Relaxed crystal structures

TiO2 (C2/m), relaxed in r2SCAN:
{"group": "C2/m", "cell": {"a": 9.586, "b": 3.745, "c": 8.877, "beta": 114.97}, "sites": [["Ti", "4i", 0.1669, 0, 0.5811], ["Ti", "4i", 0.0731, 0, 0.1683], ["O", "4i", 0.2845, 0, 0.4186], ["O", "4i", 0.9897, 0, 0.3554], ["O", "4i", 0.3619, 0, 0.7769], ["O", "4i", 0.1206, 0, -0.0132]]}

TiO2 (Cm), relaxed in r2SCAN:
{"group": "Cm", "cell": {"a": 9.493, "b": 3.798, "c": 5.987, "beta": 109.61}, "sites": [["Ti", "2a", 0.0222, 0, 0.2793], ["Ti", "2a", 0.9606, 0, 0.706], ["Ti", "2a", 0.6867, 0, 0.051], ["O", "2a", 0.8482, 0, 0.949], ["O", "2a", 0.8469, 0, 0.3854], ["O", "2a", 0.1477, 0, 0.0609], ["O", "2a", 0.1202, 0, 0.5949], ["O", "2a", 0.5496, 0, 0.2482], ["O", "2a", 0.5025, 0, 0.7797]]}

TiO2 (Pmmn), relaxed in r2SCAN:
{"group": "Pmmn", "origin": 1, "cell": {"a": 3.018, "b": 3.715, "c": 6.12}, "sites": [["Ti", "2a", 0, 0, 0.1811], ["O", "2b", 0, 0.5, 0.0813], ["O", "2b", 0, 0.5, 0.6534]]}

TiO2 (Imma), relaxed in r2SCAN:
{"group": "Imma", "cell": {"a": 5.997, "b": 3.78, "c": 8.863}, "sites": [["Ti", "4e", 0, 0.25, 0.1368], ["O", "4e", 0, 0.25, 0.9149], ["O", "4c", 0.25, 0.25, 0.25]]}

Ti6O11 (C2/m), relaxed in r2SCAN:
{"group": "C2/m", "cell": {"a": 9.818, "b": 3.693, "c": 10.845, "beta": 94.37}, "sites": [["Ti", "4i", 0.0938, 0, 0.1152], ["Ti", "4i", 0.8256, 0, 0.2275], ["Ti", "4i", 0.1522, 0, 0.4163], ["O", "4i", 0.6441, 0, 0.1225], ["O", "4i", 0.2742, 0, 0.2463], ["O", "4i", 0.7249, 0, 0.4074], ["O", "4i", 1.0144, 0, 0.2749], ["O", "4i", 0.0975, 0, 0.9321], ["O", "2c", 0, 0, 0.5]]}

TiO2 (P-3m1), relaxed in r2SCAN:
{"group": "P-3m1", "cell": {"a": 5.78, "c": 4.327}, "sites": [["Ti", "3e", 0.5, 0, 0], ["Ti", "1b", 0, 0, 0.5], ["O", "6i", 0.1656, 0.8344, 0.2429], ["O", "2d", "1/3", "2/3", 0.7821]]}

Ti3O5 (C2/m), relaxed in r2SCAN:
{"group": "C2/m", "cell": {"a": 9.111, "b": 4.021, "c": 6.272, "beta": 132.19}, "sites": [["Ti", "2a", 0, 0, 0], ["Ti", "4i", 0.7937, 0, 0.3617], ["O", "2b", 0, 0.5, 0], ["O", "4i", 0.2806, 0, 0.3857], ["O", "4i", 0.0718, 0, 0.7653]]}
